Relaxed crystal structures

BiScS3 (R3c), relaxed in HSE06:
{"group": "R3c", "cell": {"a": 6.827, "c": 17.808}, "sites": [["Bi", "6a", 0, 0, 0], ["Sc", "6a", 0, 0, 0.1979], ["S", "18b", 0.064, 0.3499, 0.2705]]}
